Relaxed point defects in Ag2GeO3 (P212121)

Each is one defect in a periodic cell, named by the atoms that it adds and removes. Nearby atoms may have rearranged, and its site needn't be the most stable one. Unless it was free, the lattice is the bulk crystal's, which may come from another functional.

O in place of one Ag atom (Ag31Ge16O49, charge -1), loosely relaxed in r2SCAN:
96
Lattice="9.3054 6.9873 0 9.3054 -6.9873 0 0 6.9873 -10.5697" pbc="T T T"
O 12.197 11.215 -10.281
O 7.711 4.093 -10.163
O 12.399 4.151 -10.213
O 7.664 11.103 -10.187
O 8.053 1.133 -9.911
Ge 6.953 2.542 -9.919
O 3.422 8.234 -9.866
O 8.063 8.189 -9.901
O 12.722 8.338 -9.94
Ge 6.891 9.57 -9.893
Ge 11.484 9.635 -9.942
Ge 11.575 2.648 -9.85
Ag 6.546 6.065 -9.263
Ag 11.217 6.103 -9.276
Ag 15.785 6.08 -9.266
Ag 2.053 5.846 -9.153
O 6.12 2.437 -8.364
O 10.685 9.582 -8.377
O 10.753 2.746 -8.32
O 6.05 9.47 -8.347
Ag 13.838 4.194 -8.147
Ag 9.216 4.27 -8.138
Ag 9.157 11.211 -8.093
Ag 4.743 4.062 -8.035
O 10.584 -0.11 -7.692
Ag 4.7 7.663 -7.676
Ag 14.015 7.719 -7.68
Ag 9.38 7.752 -7.696
O 3.399 5.686 -7.611
O 17.034 5.803 -7.603
O 7.886 5.985 -7.542
O 12.509 5.998 -7.531
Ag 7.469 2.53 -6.59
Ag 2.715 2.618 -6.606
Ag 11.982 2.572 -6.582
Ag 7.358 9.58 -6.583
Ge 11.523 -0.764 -6.22
Ge 7.027 -0.945 -6.032
Ge 7.058 6.071 -5.984
Ge 11.694 6.091 -5.969
O 5.982 4.64 -5.897
O 1.274 4.675 -5.911
O 10.563 4.697 -5.867
O 15.166 4.659 -5.902
O 6.243 0.596 -5.758
O 6.214 7.589 -5.777
O 10.873 7.62 -5.752
O 11.133 0.728 -5.341
O 3.553 5.845 -4.904
O 3.934 2.888 -4.845
O 13.175 2.901 -4.804
O 17.851 2.889 -4.805
O 8.22 -1.184 -4.701
O 8.54 2.938 -4.746
Ge 4.657 4.475 -4.675
O 8.25 5.874 -4.651
Ge 9.377 -2.563 -4.622
Ge 14.004 4.416 -4.571
Ge 9.367 4.457 -4.551
O 12.882 5.837 -4.638
Ag 5.07 0.922 -3.98
Ag 14.299 0.869 -4.028
Ag 9.651 0.893 -3.9
Ag 9.75 7.902 -3.94
O 5.48 4.61 -3.102
O 10.184 -2.483 -3.049
O 14.878 4.484 -3.037
O 10.204 4.579 -2.998
Ag 16.39 2.64 -2.891
Ag 2.405 2.791 -2.896
Ag 6.988 2.843 -2.895
Ag 11.655 2.76 -2.942
Ag 11.6 -0.748 -2.605
Ag 6.869 -0.754 -2.431
Ag 6.875 6.293 -2.411
Ag 11.549 6.297 -2.387
O 13.026 1.009 -2.255
O 3.726 1.001 -2.223
O 8.289 0.978 -2.213
O 17.827 0.839 -2.143
Ag 13.525 -2.561 -1.386
Ag 13.526 4.397 -1.362
Ag 8.882 -2.613 -1.337
Ag 8.867 4.432 -1.315
Ge 4.549 0.924 -0.662
Ge 9.193 0.887 -0.699
Ge 13.865 0.96 -0.709
O 5.744 2.273 -0.678
O 10.338 2.289 -0.705
O 15.071 2.308 -0.697
Ge 9.316 -6.152 -0.559
O 10.416 -4.728 -0.607
O 10.035 -0.616 -0.454
O 5.31 -0.625 -0.402
O 14.631 -0.577 -0.426
O 10.166 6.307 -0.249

O in place of one Ag atom (Ag31Ge16O49, charge -3), loosely relaxed in r2SCAN:
96
Lattice="9.3054 6.9873 0 9.3054 -6.9873 0 0 6.9873 -10.5697" pbc="T T T"
O 12.351 4.144 -10.234
O 7.621 11.112 -10.212
O 12.114 11.24 -10.186
O 7.62 4.142 -10.138
O 7.947 1.223 -9.972
O 3.272 8.206 -10.008
O 12.621 8.303 -9.951
Ge 6.799 2.615 -9.892
Ge 11.483 2.652 -9.937
O 7.971 8.175 -9.927
Ge 6.847 9.59 -9.912
Ge 11.441 9.667 -9.887
Ag 11.256 6.144 -9.264
Ag 15.718 6.094 -9.303
Ag 6.508 6.098 -9.243
Ag 1.681 6.199 -9.211
O 5.89 2.583 -8.41
O 10.698 2.691 -8.375
O 6.007 9.5 -8.356
O 10.642 9.534 -8.317
Ag 9.208 4.321 -8.223
Ag 13.807 4.225 -8.138
Ag 4.59 4.279 -8.042
Ag 9.261 11.326 -7.998
Ag 4.748 7.777 -7.72
Ag 9.364 7.752 -7.698
O 16.928 5.76 -7.641
Ag 14.103 7.813 -7.599
O 7.904 6.032 -7.519
O 12.583 6.066 -7.513
O 3.561 6.036 -7.333
O 10.273 -0.291 -7.232
Ag 9.138 1.425 -6.599
Ag 11.977 2.532 -6.604
Ag 2.748 2.625 -6.596
Ag 7.364 9.617 -6.628
Ge 11.607 -0.744 -6.059
Ge 7.059 -0.937 -6.021
O 10.602 4.704 -5.962
Ge 11.71 6.118 -5.978
O 6.011 4.656 -5.882
Ge 7.084 6.072 -5.948
O 15.191 4.675 -5.845
O 6.318 0.607 -5.725
O 1.476 4.584 -5.742
O 10.891 7.636 -5.727
O 6.358 7.628 -5.642
O 11.453 0.751 -5.07
O 8.564 2.88 -5.023
O 17.872 2.89 -4.871
O 4.01 2.824 -4.845
O 13.198 2.932 -4.839
O 8.287 -1.206 -4.723
Ge 9.393 4.36 -4.666
O 8.313 5.802 -4.655
Ge 9.43 -2.597 -4.616
Ge 4.748 4.402 -4.632
Ge 13.99 4.447 -4.554
O 3.59 5.724 -4.622
O 12.856 5.854 -4.615
Ag 14.227 0.846 -4.053
Ag 5.131 0.903 -3.993
Ag 9.669 7.917 -3.98
Ag 9.762 0.855 -3.83
O 10.199 4.439 -3.094
O 5.626 4.454 -3.07
O 10.13 -2.549 -2.989
Ag 2.407 2.791 -2.962
Ag 7.11 2.759 -3.022
Ag 16.26 2.789 -2.968
O 14.792 4.536 -2.981
Ag 11.692 2.773 -2.91
Ag 11.618 -0.847 -2.528
Ag 6.836 6.296 -2.475
Ag 6.861 -0.749 -2.427
Ag 11.493 6.298 -2.433
O 3.738 1.027 -2.308
O 12.955 1.021 -2.256
O 17.581 1.069 -2.286
O 8.306 0.965 -2.221
Ag 13.575 -2.61 -1.384
Ag 8.834 4.422 -1.374
Ag 8.792 -2.586 -1.315
Ag 13.425 4.446 -1.277
Ge 9.124 -6.015 -0.731
O 10.275 -4.618 -0.677
Ge 4.496 0.927 -0.717
Ge 9.167 0.9 -0.675
Ge 13.792 0.996 -0.712
O 5.658 2.302 -0.653
O 14.97 2.359 -0.719
O 10.257 2.326 -0.632
O 9.976 6.445 -0.647
O 14.577 -0.541 -0.463
O 5.306 -0.59 -0.446
O 9.999 -0.607 -0.419

O in place of one Ag atom (Ag31Ge16O49, charge -2, atomic moments summing to 0.9 μB), loosely relaxed in r2SCAN:
96
Lattice="9.3054 6.9873 0 9.3054 -6.9873 0 0 6.9873 -10.5697" pbc="T T T"
O 12.367 4.168 -10.236
O 7.63 11.122 -10.209
O 12.147 11.22 -10.244
O 7.636 4.136 -10.149
O 12.636 8.304 -9.97
O 7.965 1.22 -9.909
Ge 6.819 2.61 -9.892
Ge 11.519 2.674 -9.904
O 3.324 8.236 -9.947
O 7.987 8.193 -9.901
Ge 6.849 9.599 -9.907
Ge 11.447 9.653 -9.922
Ag 6.516 6.099 -9.252
Ag 15.749 6.115 -9.29
Ag 11.253 6.16 -9.263
Ag 1.95 6.045 -9.16
O 5.912 2.557 -8.409
O 6.01 9.514 -8.353
O 10.647 9.571 -8.352
O 10.741 2.735 -8.339
Ag 9.216 4.335 -8.234
Ag 13.834 4.264 -8.159
Ag 9.196 11.287 -8.066
Ag 4.625 4.23 -8.042
Ag 4.741 7.744 -7.684
Ag 9.373 7.767 -7.685
O 16.962 5.789 -7.612
Ag 14.095 7.807 -7.599
O 3.415 5.959 -7.501
O 7.899 6.035 -7.537
O 12.567 6.08 -7.507
O 10.325 -0.169 -7.411
Ag 9.158 1.462 -6.621
Ag 2.72 2.63 -6.609
Ag 12.019 2.604 -6.601
Ag 7.358 9.609 -6.609
Ge 11.548 -0.744 -6.115
Ge 7.028 -0.944 -6.008
Ge 7.07 6.068 -5.974
Ge 11.709 6.125 -5.964
O 5.977 4.663 -5.923
O 10.587 4.72 -5.946
O 15.178 4.651 -5.86
O 1.364 4.638 -5.831
O 6.291 0.6 -5.709
O 6.291 7.612 -5.709
O 10.884 7.642 -5.71
O 11.288 0.749 -5.158
O 8.564 2.892 -5.006
O 3.957 2.855 -4.852
O 13.188 2.908 -4.817
O 17.866 2.873 -4.837
O 3.569 5.783 -4.78
O 8.262 -1.203 -4.712
Ge 4.705 4.431 -4.677
Ge 9.375 4.386 -4.655
O 8.275 5.817 -4.659
Ge 9.401 -2.595 -4.612
Ge 13.992 4.428 -4.553
O 12.86 5.836 -4.609
Ag 5.087 0.912 -3.981
Ag 14.264 0.851 -4.039
Ag 9.703 7.894 -3.935
Ag 9.691 0.851 -3.807
O 5.562 4.516 -3.11
O 10.178 4.479 -3.077
O 10.159 -2.521 -3.013
Ag 7.067 2.796 -3.041
O 14.833 4.5 -3.002
Ag 16.32 2.711 -2.927
Ag 2.403 2.787 -2.928
Ag 11.662 2.761 -2.918
Ag 11.614 -0.818 -2.549
Ag 6.845 -0.754 -2.418
Ag 6.849 6.286 -2.448
Ag 11.475 6.273 -2.354
O 3.704 1.007 -2.268
O 12.972 1.004 -2.27
O 8.262 0.977 -2.196
O 17.686 0.962 -2.198
Ag 13.564 -2.592 -1.397
Ag 8.836 4.424 -1.364
Ag 8.823 -2.592 -1.321
Ag 13.466 4.418 -1.323
Ge 4.507 0.935 -0.696
Ge 9.153 0.9 -0.668
Ge 13.813 0.983 -0.722
O 5.681 2.301 -0.67
O 10.263 2.319 -0.664
O 15.004 2.338 -0.732
Ge 9.181 -6.06 -0.615
O 10.305 -4.642 -0.624
O 14.597 -0.551 -0.456
O 5.284 -0.599 -0.419
O 9.992 -0.603 -0.417
O 10.032 6.406 -0.378

O in place of one Ge atom (Ag32Ge15O49, charge +2), loosely relaxed in r2SCAN:
96
Lattice="9.3054 6.9873 0 9.3054 -6.9873 0 0 6.9873 -10.5697" pbc="T T T"
O 7.73 11.131 -10.142
O 12.399 11.111 -10.129
O 8.105 1.173 -9.965
O 12.368 4.051 -10.034
O 12.759 8.2 -10.005
O 7.93 4.125 -9.949
O 3.492 8.108 -9.894
O 8.08 8.203 -9.923
Ge 6.926 9.6 -9.866
Ge 11.59 9.579 -9.89
Ge 11.6 2.492 -9.829
Ge 7.034 2.617 -9.803
Ag 1.858 6.014 -9.314
Ag 15.911 6.123 -9.322
Ag 11.354 6.179 -9.293
Ag 6.557 6.11 -9.165
O 10.76 2.262 -8.295
O 10.753 9.456 -8.343
O 6.062 9.568 -8.334
O 6.239 2.559 -8.227
Ag 13.915 4.34 -8.161
Ag 9.294 4.438 -8.163
Ag 4.58 4.188 -8.086
Ag 9.209 11.175 -8.128
Ag 4.61 7.756 -7.814
Ag 9.364 0.645 -7.736
Ag 9.318 7.734 -7.689
Ag 14.196 7.898 -7.69
O 12.792 6.277 -7.575
O 3.153 5.904 -7.531
O 17.186 6.003 -7.484
O 7.755 6.102 -7.386
Ag 2.7 2.527 -6.588
Ag 11.965 2.627 -6.586
O 10.825 4.553 -6.642
Ag 7.313 9.598 -6.576
Ag 7.541 2.725 -6.415
Ge 11.699 6.015 -6.176
Ge 11.699 -0.969 -5.948
Ge 7.069 -0.878 -5.919
O 5.876 4.648 -5.858
O 1.206 4.659 -5.914
O 15.155 4.775 -5.908
Ge 6.873 6.184 -5.852
O 5.785 7.602 -5.943
O 10.805 7.489 -5.828
O 10.964 0.601 -5.654
O 6.389 0.706 -5.621
O 17.83 2.837 -4.857
O 13.182 2.873 -4.913
O 3.851 2.789 -4.836
O 12.697 5.719 -4.672
Ge 9.36 -2.642 -4.57
O 12.834 -1.28 -4.571
O 8.226 -1.227 -4.574
Ge 4.678 4.308 -4.565
Ge 13.955 4.435 -4.617
O 8.659 2.913 -4.508
O 9.458 4.052 -4.423
O 7.792 6.27 -4.358
Ag 14.285 1.003 -4.051
Ag 9.646 7.756 -4.074
Ag 5.083 0.838 -3.958
Ag 9.752 0.797 -3.952
O 10.039 4.149 -3.156
O 14.783 4.458 -3.058
O 10.212 -2.577 -3.026
O 5.5 4.318 -2.994
Ag 2.34 2.604 -2.912
Ag 16.375 2.827 -2.858
Ag 6.986 2.706 -2.775
Ag 11.673 2.727 -2.842
Ag 11.491 6.202 -2.518
Ag 6.714 6.376 -2.535
Ag 6.945 -0.788 -2.388
Ag 11.622 -0.759 -2.367
O 8.43 1.071 -2.269
O 17.745 1.108 -2.292
O 13.124 1.153 -2.275
O 3.802 0.922 -2.23
Ag 8.807 4.433 -1.4
Ag 13.506 -2.683 -1.256
Ag 13.504 4.415 -1.333
Ag 8.972 -2.6 -1.248
Ge 9.263 -6.076 -0.755
O 14.853 -0.476 -0.66
Ge 4.648 0.849 -0.688
Ge 9.252 0.962 -0.693
Ge 13.987 1.053 -0.731
O 10.475 -4.745 -0.635
O 5.768 2.27 -0.636
O 10.384 2.372 -0.646
O 15.114 2.457 -0.55
O 10.037 6.324 -0.599
O 10.105 -0.553 -0.5
O 5.493 -0.666 -0.43

O in place of one Ge atom (Ag32Ge15O49, charge -2), loosely relaxed in r2SCAN:
96
Lattice="9.3054 6.9873 0 9.3054 -6.9873 0 0 6.9873 -10.5697" pbc="T T T"
O 7.741 11.106 -10.155
O 12.365 11.075 -10.097
O 7.863 4.128 -10.021
O 12.374 4.067 -10.024
O 12.735 8.183 -9.969
O 8.114 1.187 -9.947
O 3.471 8.133 -9.937
O 8.056 8.178 -9.903
Ge 11.552 9.545 -9.888
Ge 6.916 9.584 -9.911
Ge 11.593 2.513 -9.83
Ge 7.018 2.611 -9.805
Ag 1.833 6.032 -9.326
Ag 15.912 6.102 -9.264
Ag 11.343 6.145 -9.219
Ag 6.502 6.142 -9.138
O 6.035 9.557 -8.39
O 10.738 2.275 -8.328
Ag 9.294 4.414 -8.272
O 10.708 9.421 -8.347
O 6.267 2.579 -8.209
Ag 9.186 11.15 -8.157
Ag 4.604 4.207 -8.088
Ag 13.903 4.32 -8.111
Ag 9.376 0.666 -7.672
Ag 4.539 7.782 -7.705
Ag 14.228 7.912 -7.667
O 3.122 5.888 -7.565
Ag 9.333 7.67 -7.64
O 17.191 5.998 -7.476
O 12.848 6.28 -7.522
O 7.748 6.089 -7.409
O 10.711 4.723 -6.666
Ag 2.736 2.547 -6.639
Ag 11.961 2.674 -6.573
Ag 7.292 9.564 -6.622
Ag 7.611 2.792 -6.417
Ge 11.688 6.07 -6.166
Ge 11.654 -0.969 -5.989
O 1.18 4.635 -5.961
Ge 7.08 -0.861 -5.91
O 15.166 4.805 -5.89
O 5.924 7.651 -5.913
O 5.88 4.7 -5.847
Ge 6.952 6.202 -5.825
O 10.89 7.594 -5.787
O 10.894 0.569 -5.685
O 6.445 0.734 -5.599
O 3.896 2.81 -4.887
O 17.792 2.845 -4.888
O 13.24 2.903 -4.886
O 12.711 5.764 -4.67
Ge 9.354 -2.658 -4.598
O 12.79 -1.274 -4.627
O 8.236 -1.241 -4.587
O 8.743 2.861 -4.552
Ge 4.668 4.349 -4.577
Ge 13.95 4.463 -4.606
O 9.664 3.971 -4.495
O 7.905 6.222 -4.38
Ag 9.645 7.778 -4.057
Ag 5.107 0.885 -3.956
Ag 14.337 0.942 -4.012
Ag 9.743 0.801 -3.904
O 10.224 -2.593 -3.069
O 10.128 4.116 -3.133
Ag 2.349 2.581 -2.969
Ag 7.072 2.844 -2.97
O 5.375 4.37 -2.969
O 14.788 4.53 -3.046
Ag 11.737 2.667 -2.864
Ag 16.318 2.838 -2.878
Ag 11.435 6.137 -2.561
Ag 6.913 -0.782 -2.389
Ag 11.594 -0.763 -2.378
Ag 6.824 6.275 -2.441
O 3.778 0.89 -2.252
O 17.744 1.214 -2.269
O 8.368 0.934 -2.203
O 13.132 1.054 -2.229
Ag 8.813 4.416 -1.443
Ag 13.449 -2.671 -1.254
Ag 8.949 -2.592 -1.297
Ag 13.476 4.416 -1.315
Ge 9.266 -6.023 -0.754
Ge 4.629 0.862 -0.713
Ge 9.229 0.895 -0.671
Ge 13.969 0.977 -0.682
O 5.773 2.264 -0.696
O 10.468 -4.683 -0.643
O 10.348 2.309 -0.625
O 10.051 6.391 -0.594
O 14.804 -0.55 -0.519
O 15.08 2.398 -0.523
O 5.434 -0.659 -0.402
O 10.11 -0.597 -0.44

O in place of one Ge atom (Ag32Ge15O49, charge +1, atomic moments summing to 0.9 μB), loosely relaxed in r2SCAN:
96
Lattice="9.3054 6.9873 0 9.3054 -6.9873 0 0 6.9873 -10.5697" pbc="T T T"
O 7.726 11.13 -10.136
O 12.409 11.098 -10.112
O 8.113 1.177 -9.967
O 7.918 4.126 -9.962
O 12.37 4.056 -10.029
O 12.764 8.194 -9.997
O 3.485 8.115 -9.897
O 8.084 8.202 -9.919
Ge 6.928 9.596 -9.867
Ge 11.591 9.571 -9.89
Ge 11.598 2.498 -9.831
Ge 7.035 2.614 -9.81
Ag 1.859 6.016 -9.319
Ag 15.913 6.123 -9.314
Ag 11.35 6.176 -9.272
Ag 6.557 6.113 -9.158
O 10.746 2.276 -8.307
O 10.746 9.444 -8.349
O 6.065 9.56 -8.335
O 6.244 2.555 -8.234
Ag 13.919 4.335 -8.156
Ag 9.302 4.43 -8.186
Ag 4.592 4.191 -8.089
Ag 9.213 11.175 -8.136
Ag 4.602 7.753 -7.799
Ag 9.374 0.639 -7.716
Ag 9.325 7.717 -7.684
Ag 14.202 7.892 -7.69
O 12.795 6.269 -7.561
O 3.146 5.9 -7.539
O 17.18 6.001 -7.484
O 7.761 6.092 -7.382
Ag 2.707 2.529 -6.6
Ag 11.958 2.628 -6.581
O 10.808 4.567 -6.636
Ag 7.319 9.591 -6.58
Ag 7.556 2.716 -6.443
Ge 11.698 6.016 -6.168
Ge 11.691 -0.966 -5.958
Ge 7.064 -0.877 -5.92
O 1.192 4.665 -5.926
O 5.878 4.655 -5.853
O 15.15 4.777 -5.909
O 5.813 7.609 -5.934
Ge 6.885 6.184 -5.847
O 10.816 7.496 -5.812
O 10.96 0.601 -5.66
O 6.39 0.707 -5.618
O 17.833 2.835 -4.859
O 13.192 2.879 -4.908
O 3.863 2.789 -4.846
O 12.696 5.721 -4.664
Ge 9.357 -2.64 -4.575
O 12.822 -1.281 -4.586
O 8.214 -1.235 -4.576
Ge 4.673 4.315 -4.567
Ge 13.956 4.438 -4.612
O 8.634 2.92 -4.529
O 9.437 4.061 -4.449
O 7.805 6.271 -4.353
Ag 9.65 7.756 -4.066
Ag 5.084 0.843 -3.954
Ag 14.297 0.998 -4.042
Ag 9.751 0.806 -3.944
O 10.024 4.162 -3.173
O 14.786 4.473 -3.056
O 10.214 -2.569 -3.036
O 5.468 4.344 -2.988
Ag 2.344 2.609 -2.923
Ag 11.674 2.732 -2.861
Ag 16.367 2.828 -2.864
Ag 6.982 2.714 -2.796
Ag 11.494 6.178 -2.515
Ag 6.729 6.357 -2.523
Ag 6.934 -0.78 -2.382
Ag 11.62 -0.754 -2.369
O 8.423 1.034 -2.251
O 13.127 1.134 -2.268
O 17.747 1.115 -2.289
O 3.795 0.92 -2.227
Ag 8.798 4.429 -1.402
Ag 13.493 -2.68 -1.253
Ag 8.966 -2.594 -1.259
Ag 13.505 4.412 -1.325
Ge 9.273 -6.067 -0.755
Ge 4.644 0.855 -0.687
Ge 9.258 0.952 -0.689
Ge 13.987 1.04 -0.727
O 10.478 -4.73 -0.643
O 14.857 -0.486 -0.643
O 5.762 2.275 -0.633
O 10.389 2.362 -0.646
O 15.115 2.444 -0.554
O 10.055 6.343 -0.6
O 10.122 -0.554 -0.48
O 5.49 -0.655 -0.419

O in place of one Ge atom (Ag32Ge15O49, charge -1, atomic moments summing to 0.9 μB), loosely relaxed in r2SCAN:
96
Lattice="9.3054 6.9873 0 9.3054 -6.9873 0 0 6.9873 -10.5697" pbc="T T T"
O 7.736 11.109 -10.134
O 12.382 11.089 -10.112
O 8.11 1.183 -9.969
O 7.883 4.126 -10.019
O 12.379 4.054 -10.027
O 12.748 8.189 -9.986
O 3.474 8.113 -9.926
O 8.082 8.19 -9.91
Ge 6.923 9.582 -9.877
Ge 11.572 9.556 -9.897
Ge 11.599 2.498 -9.83
Ge 7.022 2.614 -9.827
Ag 1.842 6.034 -9.331
Ag 15.905 6.109 -9.28
Ag 11.35 6.147 -9.237
Ag 6.534 6.13 -9.13
O 10.719 9.427 -8.363
O 6.044 9.542 -8.357
O 10.742 2.253 -8.328
Ag 9.312 4.403 -8.266
O 6.248 2.576 -8.243
Ag 4.596 4.218 -8.091
Ag 13.901 4.32 -8.117
Ag 9.199 11.162 -8.149
Ag 9.374 0.647 -7.698
Ag 9.337 7.676 -7.656
Ag 4.575 7.76 -7.7
Ag 14.218 7.913 -7.687
O 3.119 5.911 -7.553
O 17.179 6.001 -7.476
O 12.839 6.284 -7.523
O 7.77 6.075 -7.386
O 10.732 4.685 -6.651
Ag 2.728 2.543 -6.639
Ag 11.982 2.649 -6.584
Ag 7.308 9.57 -6.606
Ag 7.584 2.752 -6.458
Ge 11.686 6.059 -6.168
Ge 11.652 -0.964 -5.976
O 1.175 4.645 -5.956
Ge 7.069 -0.869 -5.91
O 5.883 4.68 -5.851
O 15.15 4.798 -5.889
O 5.947 7.636 -5.88
Ge 6.957 6.176 -5.813
O 10.869 7.574 -5.793
O 10.883 0.575 -5.663
O 6.439 0.729 -5.596
O 3.886 2.801 -4.881
O 17.807 2.838 -4.876
O 13.202 2.907 -4.852
O 12.694 5.757 -4.659
Ge 9.354 -2.655 -4.592
O 12.795 -1.277 -4.62
O 8.221 -1.246 -4.579
Ge 4.667 4.337 -4.583
Ge 13.943 4.463 -4.597
O 8.649 2.912 -4.53
O 9.521 4.015 -4.469
O 7.907 6.154 -4.351
Ag 9.652 7.77 -4.061
Ag 5.097 0.865 -3.961
Ag 14.33 0.963 -4.015
Ag 9.723 0.797 -3.92
O 10.063 4.14 -3.163
O 10.227 -2.576 -3.065
Ag 2.352 2.589 -2.959
O 5.404 4.359 -2.983
O 14.785 4.53 -3.041
Ag 11.708 2.696 -2.884
Ag 16.33 2.842 -2.883
Ag 6.994 2.769 -2.841
Ag 11.466 6.171 -2.544
Ag 6.798 6.311 -2.469
Ag 6.926 -0.771 -2.374
Ag 11.609 -0.76 -2.383
O 17.755 1.193 -2.287
O 3.802 0.904 -2.24
O 8.391 0.998 -2.224
O 13.117 1.074 -2.245
Ag 8.797 4.442 -1.417
Ag 13.463 -2.68 -1.258
Ag 8.965 -2.593 -1.292
Ag 13.489 4.417 -1.32
Ge 9.271 -6.032 -0.765
Ge 4.641 0.851 -0.694
Ge 9.251 0.927 -0.682
Ge 13.975 0.993 -0.708
O 5.774 2.263 -0.657
O 10.378 2.341 -0.657
O 10.479 -4.7 -0.649
O 14.826 -0.53 -0.566
O 15.089 2.413 -0.554
O 10.051 6.376 -0.609
O 10.125 -0.57 -0.471
O 5.468 -0.662 -0.399

Ag in place of one O atom (Ag33Ge16O47, charge +1), loosely relaxed in r2SCAN:
96
Lattice="9.3054 6.9873 0 9.3054 -6.9873 0 0 6.9873 -10.5697" pbc="T T T"
O 7.651 11.085 -10.276
O 11.999 11.266 -10.31
O 7.718 4.127 -10.102
O 12.311 4.108 -10.128
O 8.007 1.178 -9.964
O 3.322 8.164 -9.955
Ge 6.905 2.595 -9.911
Ge 11.485 2.588 -9.923
O 7.992 8.147 -9.937
O 12.671 8.385 -9.912
Ge 6.868 9.561 -9.927
Ge 11.405 9.649 -9.92
Ag 11.205 6.132 -9.283
Ag 15.842 6.107 -9.291
Ag 6.513 6.083 -9.237
Ag 2.142 6.462 -8.69
O 6.05 2.507 -8.355
O 10.676 2.473 -8.35
O 6.09 9.547 -8.344
O 10.639 9.604 -8.333
Ag 13.864 4.243 -8.226
Ag 9.199 4.259 -8.189
Ag 9.3 11.396 -8.172
Ag 4.666 4.195 -7.986
Ag 9.375 7.743 -7.701
Ag 14.026 7.747 -7.711
Ag 9.294 0.84 -7.634
O 12.546 6.025 -7.604
O 17.214 6.045 -7.573
Ag 4.854 7.822 -7.599
O 7.855 6.029 -7.505
O 3.611 5.976 -7.173
Ag 12.048 2.594 -6.666
Ag 7.452 9.637 -6.65
Ag 2.728 2.611 -6.585
Ag 7.344 2.64 -6.602
Ge 11.713 6.077 -6.054
Ge 7.082 -0.909 -6.004
O 10.577 4.674 -5.995
O 15.257 4.674 -5.991
O 1.377 4.711 -5.871
Ge 7.087 6.121 -5.917
Ge 11.851 -0.908 -5.756
O 6.26 0.609 -5.75
O 5.959 4.717 -5.803
O 11.013 0.618 -5.668
O 10.926 7.601 -5.734
O 6.351 7.67 -5.61
O 8.596 2.854 -4.883
O 13.25 2.851 -4.932
O 17.945 2.887 -4.905
O 3.961 2.892 -4.814
O 12.924 5.765 -4.753
O 8.279 -1.187 -4.695
Ge 9.401 4.386 -4.664
Ge 14.072 4.363 -4.676
Ge 9.431 -2.576 -4.606
O 8.308 5.806 -4.634
Ge 4.794 4.389 -4.475
O 12.932 -1.219 -4.356
Ag 5.001 0.827 -4.031
Ag 9.727 0.858 -3.968
Ag 9.7 7.918 -3.988
Ag 14.379 0.937 -3.928
O 10.229 4.45 -3.089
O 14.86 4.443 -3.097
O 10.206 -2.501 -3.026
Ag 6.95 2.54 -3.034
Ag 11.692 2.742 -2.934
Ag 16.387 2.739 -2.881
Ag 2.407 2.783 -2.861
O 5.667 4.421 -2.939
Ag 11.632 6.243 -2.771
Ag 6.855 -0.805 -2.445
Ag 6.855 6.304 -2.378
Ag 11.549 -0.733 -2.295
O 8.337 0.897 -2.267
O 3.699 0.957 -2.264
O 17.688 0.975 -2.246
O 13.007 1.079 -2.237
Ag 8.646 4.153 -1.588
Ag 13.465 4.413 -1.368
Ag 8.857 -2.618 -1.326
Ag 13.566 -2.6 -1.263
Ge 9.242 -6.19 -0.688
O 10.311 -4.7 -0.671
Ge 4.52 0.86 -0.698
Ge 9.152 0.85 -0.702
Ge 13.826 1.02 -0.677
O 5.667 2.245 -0.652
O 10.269 2.262 -0.681
O 14.991 2.399 -0.653
O 5.304 -0.672 -0.426
O 10.006 -0.646 -0.437
O 14.573 -0.531 -0.407
Ag 10.471 5.694 -0.35
